Relaxed structures from a DFT study of an adlayer of NH2 on Si-terminated C54-TiSi2(111)

They can include metastable forms and reference structures, such as a clean host or a free molecule. Learned potentials proposed many of the starting structures, and made any amorphous part.

A slab (H44N22Si48Ti24), relaxed in rev-vdW-DF2 with the first 30 atoms held:
138
Lattice="11.8869 0 0 -3.2621 11.4608 0 0 0 25" pbc="T T F"
Si 0.07 2.651 6
Si 6.014 2.651 6
Si 2.945 6.471 6
Si 8.889 6.471 6
Si -0.123 10.292 6
Si 5.82 10.292 6
Si 3.042 1.896 6.934
Si 8.986 1.896 6.934
Si -0.026 5.716 6.934
Si 5.917 5.716 6.934
Si 2.849 9.536 6.934
Si 8.792 9.536 6.934
Ti 5.072 0.384 7.256
Ti 11.016 0.384 7.256
Ti 2.004 4.204 7.256
Ti 7.947 4.204 7.256
Ti -1.065 8.024 7.256
Ti 4.879 8.024 7.256
Ti -0.968 3.448 8.19
Ti 4.975 3.448 8.19
Ti 1.907 7.269 8.19
Ti 7.85 7.269 8.19
Ti -1.162 11.089 8.19
Ti 4.782 11.089 8.19
Si 1.062 1.936 8.512
Si 7.005 1.936 8.512
Si 3.937 5.757 8.512
Si 9.88 5.757 8.512
Si 0.868 9.577 8.512
Si 6.812 9.577 8.512
Si 4.036 1.192 9.398
Si 0.945 5.029 9.433
Si -2.13 8.812 9.387
Si 3.805 8.825 9.445
Si 10.005 1.215 9.454
Si 6.888 4.969 9.457
Si 8.616 11.054 9.608
Si 8.953 3.43 9.733
Si 2.853 3.46 9.661
Si -0.163 7.304 9.736
Si 5.76 7.269 9.713
Si 2.694 11.084 9.653
Si -0.157 2.582 10.692
Si 8.832 6.46 10.673
Si -0.151 10.339 10.714
Si 5.821 10.342 10.703
Ti 1.963 1.101 10.767
Si 5.984 2.715 10.792
Si 2.844 6.519 10.82
Ti 7.921 1.123 10.876
Ti 7.802 8.788 10.952
Ti 4.82 4.91 11.126
Ti -1.016 5.002 11.069
Ti 1.822 8.866 11.099
Ti 10.945 0.383 11.883
Si 3.73 2.606 11.901
Ti 1.694 4.124 11.902
Ti 8.053 4.162 11.899
Si 6.746 6.374 11.924
Si -2.254 10.348 11.858
Ti 4.948 0.38 11.959
Ti -1.34 7.981 12.019
Si 3.811 10.383 12.018
Ti 4.846 8.028 12.05
Si 0.83 6.617 12.265
Si 7.127 1.899 12.991
N 2.68 2.771 13.423
Si -1.116 3.98 13.382
N 4.608 4.864 13.427
H 9.157 6.134 13.39
Si 7.95 8.229 13.428
N -2.605 11.297 13.387
N 6.471 7.268 13.52
Si 1.026 9.552 13.488
N 4.665 9.753 13.507
H -0.589 11.268 13.5
H 9.015 0.656 13.615
H 2.949 7.945 13.621
H 5.619 10.086 13.635
H 1.011 0.754 13.672
H 2.355 1.849 13.715
N 9.323 7.093 13.728
N 3.663 7.215 13.73
N 0.423 11.255 13.652
N 7.309 3.538 13.824
H 4.665 3.901 13.771
Si 2.888 5.572 13.793
N 10.013 0.608 13.906
H 5.351 5.385 13.911
N -0.561 8.806 13.979
N 6.016 1.102 14.111
H 6.458 3.998 14.153
N 1.197 6.474 14.154
H -2.942 10.772 14.212
H 2.864 3.279 14.301
H 6.198 6.803 14.409
H 4.156 9.721 14.395
H 3.86 0.249 14.55
H 6.156 0.152 14.477
H 0.407 5.893 14.541
H -0.466 7.96 14.543
H -1.199 9.435 14.482
H 6.925 11.237 14.482
H 7.951 3.434 14.627
H 4.219 7.421 14.571
H 9.734 7.013 14.661
H 1.271 7.311 14.75
H 5.459 1.658 14.766
Si 10.438 2.127 14.773
N -0.942 4.913 15.014
N 8.04 9.105 15.029
N 1.974 9.62 15.061
H 7.101 9.375 15.342
H 2.524 8.811 15.354
N 2.931 4.904 15.488
H 10.085 5.201 15.498
H -0.387 4.392 15.703
H 8.289 1.683 15.783
H 7.576 5.813 15.796
H 8.392 8.472 15.76
N 9.03 2.382 15.893
H 1.385 9.875 15.862
H 2.118 2.652 15.966
H 3.841 4.837 15.952
H 2.246 5.275 16.149
N 1.768 1.715 16.2
H 8.226 4.491 16.532
Si 0.067 1.601 16.567
N 8.164 5.518 16.582
H 8.713 10.672 16.566
H 2.364 1.313 16.928
H 9.319 2.38 16.877
N 8.535 11.45 17.206
H 7.664 5.758 17.441
H 7.675 11.263 17.721
H -0.661 3.567 17.79
N -0.553 2.559 17.906
H -0.152 2.369 18.826

A slab (H44N22Si48Ti24), relaxed in rev-vdW-DF2 with the first 30 atoms held:
138
Lattice="11.8869 0 0 -3.2621 11.4608 0 0 0 25" pbc="T T F"
Si 0.07 2.651 6
Si 6.014 2.651 6
Si 2.945 6.471 6
Si 8.889 6.471 6
Si -0.123 10.292 6
Si 5.82 10.292 6
Si 3.042 1.896 6.934
Si 8.986 1.896 6.934
Si -0.026 5.716 6.934
Si 5.917 5.716 6.934
Si 2.849 9.536 6.934
Si 8.792 9.536 6.934
Ti 5.072 0.384 7.256
Ti 11.016 0.384 7.256
Ti 2.004 4.204 7.256
Ti 7.947 4.204 7.256
Ti -1.065 8.024 7.256
Ti 4.879 8.024 7.256
Ti -0.968 3.448 8.19
Ti 4.975 3.448 8.19
Ti 1.907 7.269 8.19
Ti 7.85 7.269 8.19
Ti -1.162 11.089 8.19
Ti 4.782 11.089 8.19
Si 1.062 1.936 8.512
Si 7.005 1.936 8.512
Si 3.937 5.757 8.512
Si 9.88 5.757 8.512
Si 0.868 9.577 8.512
Si 6.812 9.577 8.512
Si 4.014 1.229 9.438
Si 9.97 1.226 9.44
Si 0.946 5.017 9.448
Si 6.842 5.049 9.419
Si 3.792 8.805 9.446
Si -2.131 8.861 9.402
Si 2.678 11.108 9.62
Si 2.902 3.464 9.692
Si 8.848 3.46 9.661
Si -0.172 7.267 9.665
Si 8.647 11.113 9.661
Si 5.788 7.291 9.788
Si 8.743 6.521 10.513
Si -0.11 2.702 10.642
Si 6.023 2.749 10.579
Si 5.791 10.262 10.606
Si -0.207 10.367 10.707
Si 2.872 6.452 10.824
Ti 2.017 1.268 11.041
Ti -1.126 5.042 10.985
Ti 1.755 8.789 11.025
Ti 8.048 1.132 11.087
Ti 7.816 8.814 11.1
Ti 4.945 4.957 11.239
Ti 7.835 4.268 11.828
Ti -1.32 8.003 11.844
Ti 10.869 0.463 11.902
Ti 1.774 4.109 11.905
Si 3.748 10.247 11.865
Ti 5.005 0.244 11.995
Si -2.278 10.395 11.991
Ti 4.767 7.96 12.065
Si 0.788 6.524 12.209
Si 6.939 6.573 12.247
Si 9.835 2.847 12.333
Si 4.193 2.613 12.351
Si 6.617 2.016 12.904
N 9.1 0.513 12.96
Si 9.337 6.061 12.985
N 1.845 1.936 13.162
H 5.721 10.988 13.171
H -0.476 11.19 13.253
H 2.195 2.892 13.472
N 4.724 5.053 13.487
H 2.712 7.827 13.458
Si 0.922 9.349 13.469
N 4.257 9.628 13.457
Si 0.106 1.997 13.649
N 0.463 11.067 13.631
H 2.537 1.423 13.726
N 0.371 3.788 13.715
H -0.47 4.367 13.704
N 3.481 7.18 13.669
N 6.27 7.481 13.717
N -2.65 10.988 13.678
H 8.933 1.008 13.837
N 7.083 3.484 13.784
Si 2.954 5.463 13.794
Si 7.388 8.836 13.814
H 4.843 4.129 13.905
N -0.697 8.612 13.854
N 6.27 0.693 14.045
H 5.376 5.663 13.978
N 1.055 6.357 14.137
H 3.455 9.512 14.09
H 5.085 9.835 14.072
H 1.295 0.11 14.164
N 9.617 2.893 14.196
H 3.714 11.428 14.17
N 4.093 2.452 14.306
H 7.981 3.229 14.278
H 6.478 4.053 14.374
H -0.588 7.743 14.376
H -1.366 9.175 14.388
H -2.905 10.266 14.376
H 3.857 0.163 14.48
H 0.31 5.791 14.545
H 3.945 7.488 14.531
H 9.832 3.823 14.58
H 0.904 4.006 14.57
H 5.966 7.033 14.597
H 1.147 7.191 14.726
H 10.041 2.208 14.834
H 4.981 2.429 14.812
H 3.491 3.093 14.848
N 9.711 5.694 14.763
H 5.708 0.776 14.894
N 6.501 10.002 14.934
H 6.9 10.939 15.02
H 9.092 7.622 15.064
N 8.577 8.499 15.132
N 1.769 9.304 15.085
H -1.549 6.267 15.335
N 0.007 1.647 15.411
H 8.936 5.39 15.357
N 2.944 4.992 15.546
H 2.273 8.499 15.454
H 0.201 0.728 15.798
H 1.229 9.723 15.847
H 6.368 9.629 15.88
H 3.857 4.935 16.006
H 0.282 2.372 16.074
H 8.217 8.619 16.082
H 2.281 5.454 16.169
H 7.105 6.156 16.356
N 6.45 5.415 16.629
H 7.011 4.58 16.826
H 6.042 5.704 17.522

A slab (H44N22Si48Ti24), relaxed in rev-vdW-DF2 with the first 30 atoms held:
138
Lattice="11.8869 0 0 -3.2621 11.4608 0 0 0 25" pbc="T T F"
Si 0.07 2.651 6
Si 6.014 2.651 6
Si 2.945 6.471 6
Si 8.889 6.471 6
Si -0.123 10.292 6
Si 5.82 10.292 6
Si 3.042 1.896 6.934
Si 8.986 1.896 6.934
Si -0.026 5.716 6.934
Si 5.917 5.716 6.934
Si 2.849 9.536 6.934
Si 8.792 9.536 6.934
Ti 5.072 0.384 7.256
Ti 11.016 0.384 7.256
Ti 2.004 4.204 7.256
Ti 7.947 4.204 7.256
Ti -1.065 8.024 7.256
Ti 4.879 8.024 7.256
Ti -0.968 3.448 8.19
Ti 4.975 3.448 8.19
Ti 1.907 7.269 8.19
Ti 7.85 7.269 8.19
Ti -1.162 11.089 8.19
Ti 4.782 11.089 8.19
Si 1.062 1.936 8.512
Si 7.005 1.936 8.512
Si 3.937 5.757 8.512
Si 9.88 5.757 8.512
Si 0.868 9.577 8.512
Si 6.812 9.577 8.512
Si 4.045 1.212 9.432
Si 9.939 1.212 9.428
Si 0.961 5.029 9.412
Si 6.873 4.995 9.432
Si 3.736 8.848 9.43
Si -2.132 8.859 9.403
Si 5.692 7.354 9.645
Si 8.617 11.086 9.64
Si 2.903 3.452 9.682
Si -0.129 7.282 9.675
Si 2.725 11.124 9.702
Si 8.949 3.462 9.805
Si 6.013 2.789 10.519
Si -0.092 2.603 10.638
Si 8.945 6.533 10.58
Si -0.187 10.335 10.651
Si 2.76 6.458 10.756
Si 5.782 10.265 10.775
Ti 2.048 1.172 10.887
Ti -1.033 4.983 11.01
Ti 7.96 1.202 11.078
Ti 7.818 8.747 11.072
Ti 1.756 8.816 11.117
Ti 4.785 4.929 11.158
Si 6.826 6.37 11.621
Ti 10.779 0.496 11.818
Ti 1.762 4.124 11.849
Ti -1.206 8.126 11.805
Si -2.33 10.474 11.922
Ti 4.933 0.246 12.024
Ti 7.927 4.147 11.986
Ti 4.797 7.869 12.05
Si 3.819 10.313 12.147
Si 0.612 6.415 12.289
Si 3.759 2.593 12.498
Si 6.207 2.284 12.837
N 9.33 1.351 12.982
H 0.641 2.259 13.078
H 8.481 6.977 13.235
H 2.362 7.958 13.201
Si 9.899 4.96 13.309
H -0.637 11.376 13.287
N 4.614 5.295 13.368
N 8.35 8.005 13.392
H 8.934 0.556 13.531
N 3.232 7.472 13.484
N -3.111 11.133 13.466
Si 0.79 9.464 13.557
H 9.274 8.344 13.686
N 0.285 11.169 13.685
N 6.804 3.644 13.82
H 4.715 4.369 13.79
Si 2.853 5.693 13.756
H 5.291 5.949 13.802
N 0.969 2.717 13.946
H 6.351 4.546 13.932
N 4.464 10.323 13.863
N 6.068 0.936 13.994
N 5.763 7.766 14.011
N -0.819 8.686 13.975
H 5.281 9.713 13.976
H 6.899 0.337 14.148
H 0.613 0.37 14.055
Si 9.597 2.687 14.108
H 8.258 10.486 14.072
H 1.891 2.322 14.197
N 1.004 6.24 14.158
N 3.707 2.607 14.391
H 3.498 7.92 14.368
H 3.662 0.282 14.525
H 0.507 5.398 14.462
H -0.854 7.778 14.475
H -1.362 9.369 14.522
H 3.744 9.991 14.524
H 7.303 3.398 14.685
Si 7.23 8.117 14.749
H 5.5 0.951 14.845
H 3.273 3.421 14.848
H 0.768 6.977 14.84
H 5.086 7.621 14.773
H 4.578 2.443 14.9
N 10.09 5.789 14.889
N 1.691 9.424 15.127
Si -0.206 2.626 15.24
H 7.461 9.508 15.305
H 9.204 6.01 15.363
H 7.89 1.6 15.451
N 3.089 5.404 15.545
H 2.032 8.523 15.465
N 8.567 2.361 15.565
H -1.17 5.334 15.566
H 4.05 5.422 15.897
H 1.148 9.836 15.893
H 11.126 0.374 16.022
N 7.529 7.113 16.123
H 1.285 4.224 16.197
H 2.498 5.938 16.186
N -0.259 1.222 16.28
N 0.316 3.904 16.311
H 7.004 6.25 16.313
H 9.133 2.147 16.39
H 7.054 3.745 16.724
H 5.41 3.815 16.747
H 0.49 1.022 16.943
N 6.255 4.331 17.009
H 7.924 7.508 16.973
H 0.073 3.828 17.297
H 6.26 4.37 18.031
